Relaxed crystal structures

Ge4Te3I2 (P-3m1), relaxed in r2SCAN+D4:
{"group": "P-3m1", "cell": {"a": 4.213, "c": 17.282}, "sites": [["Te", "1a", 0, 0, 0], ["Ge", "2d", "1/3", "2/3", 0.099], ["Te", "2d", "2/3", "1/3", 0.1989], ["Ge", "2c", 0, 0, 0.2971], ["I", "2d", "1/3", "2/3", 0.3998]]}

Ge4Te3I2 (Cm), relaxed in r2SCAN+D4:
{"group": "Cm", "cell": {"a": 7.747, "b": 4.226, "c": 17.16, "beta": 88.43}, "sites": [["Ge", "2a", 0, 0, 0], ["Ge", "2a", 0.0039, 0, 0.4038], ["Ge", "2a", 0.3235, 0, 0.6028], ["Ge", "2a", 0.6562, 0, 0.8011], ["Te", "2a", 0.0392, 0, 0.7033], ["Te", "2a", 0.3752, 0, 0.9028], ["Te", "2a", 0.7113, 0, 0.5032], ["I", "2a", 0.3976, 0, 0.3011], ["I", "2a", 0.7304, 0, 0.1056]]}

GeSbTe2I (P-3m1), relaxed in r2SCAN+D4:
{"group": "P-3m1", "cell": {"a": 4.251, "c": 21.112}, "sites": [["Ge", "1a", 0, 0, 0], ["Te", "2d", "1/3", "2/3", 0.0798], ["Sb", "2d", "2/3", "1/3", 0.1753], ["Te", "2c", 0, 0, 0.2557], ["I", "2d", "1/3", "2/3", 0.4175], ["Ge", "1b", 0, 0, 0.5]]}

GeSb2Te4 (R-3m), relaxed in r2SCAN+D4:
{"group": "R-3m", "cell": {"a": 4.252, "c": 42.127}, "sites": [["Ge", "3a", 0, 0, 0], ["Sb", "6c", 0, 0, 0.2455], ["Te", "6c", 0, 0, 0.3733], ["Te", "6c", 0, 0, 0.1283]]}

Ge2Sb2Te5 (Cm), relaxed in r2SCAN+D4:
{"group": "Cm", "cell": {"a": 7.556, "b": 4.264, "c": 17.211, "beta": 90.48}, "sites": [["Te", "2a", 0, 0, 0], ["Ge", "2a", 0.289, 0, 0.1023], ["Te", "2a", 0.6641, 0, 0.2003], ["Sb", "2a", 0.9701, 0, 0.3168], ["Te", "2a", 0.328, 0, 0.4147], ["Te", "2a", 0.6673, 0, 0.5874], ["Sb", "2a", 0.98, 0, 0.6853], ["Te", "2a", 0.333, 0, 0.8001], ["Ge", "2a", 0.6249, 0, 0.9003]]}

GeSb3Te5I (R3m), relaxed in r2SCAN+D4:
{"group": "R3m", "cell": {"a": 4.264, "c": 62.883}, "sites": [["Ge", "3a", 0, 0, 0], ["Te", "3a", 0, 0, 0.6937], ["Te", "3a", 0, 0, 0.3069], ["Sb", "3a", 0, 0, 0.392], ["Sb", "3a", 0, 0, 0.608], ["Te", "3a", 0, 0, 0.0858], ["Te", "3a", 0, 0, 0.9145], ["Te", "3a", 0, 0, 0.8027], ["Sb", "3a", 0, 0, 0.496], ["I", "3a", 0, 0, 0.1955]]}

Ge3SbTe4I (P3m1), relaxed in r2SCAN+rVV10:
{"group": "P3m1", "cell": {"a": 4.175, "c": 18.038}, "sites": [["I", "1a", 0, 0, 0], ["Sb", "1b", "1/3", "2/3", 0.1153], ["Te", "1c", "2/3", "1/3", 0.2118], ["Ge", "1a", 0, 0, 0.3365], ["Te", "1b", "1/3", "2/3", 0.4156], ["Ge", "1c", "2/3", "1/3", 0.5396], ["Te", "1a", 0, 0, 0.6179], ["Ge", "1b", "1/3", "2/3", 0.7425], ["Te", "1c", "2/3", "1/3", 0.8203]]}

Ge3Sb2Te5I2 (P-3m1), relaxed in r2SCAN+D4:
{"group": "P-3m1", "cell": {"a": 4.244, "c": 24.495}, "sites": [["Te", "1a", 0, 0, 0], ["Ge", "2d", "1/3", "2/3", 0.0699], ["Te", "2d", "2/3", "1/3", 0.1383], ["Sb", "2c", 0, 0, 0.2208], ["Te", "2d", "1/3", "2/3", 0.2902], ["I", "2d", "2/3", "1/3", 0.4288], ["Ge", "1b", 0, 0, 0.5]]}

Ge2Sb2Te5 (R-3m), relaxed in r2SCAN+D4:
{"group": "R-3m", "cell": {"a": 4.241, "c": 52.569}, "sites": [["Te", "3a", 0, 0, 0], ["Ge", "6c", 0, 0, 0.3007], ["Te", "6c", 0, 0, 0.3978], ["Sb", "6c", 0, 0, 0.1029], ["Te", "6c", 0, 0, 0.198]]}

Ge2Sb2Te5 (R-3m), relaxed in r2SCAN+rVV10:
{"group": "R-3m", "cell": {"a": 4.237, "c": 52.385}, "sites": [["Te", "3a", 0, 0, 0], ["Ge", "6c", 0, 0, 0.3006], ["Te", "6c", 0, 0, 0.398], ["Sb", "6c", 0, 0, 0.1032], ["Te", "6c", 0, 0, 0.1975]]}
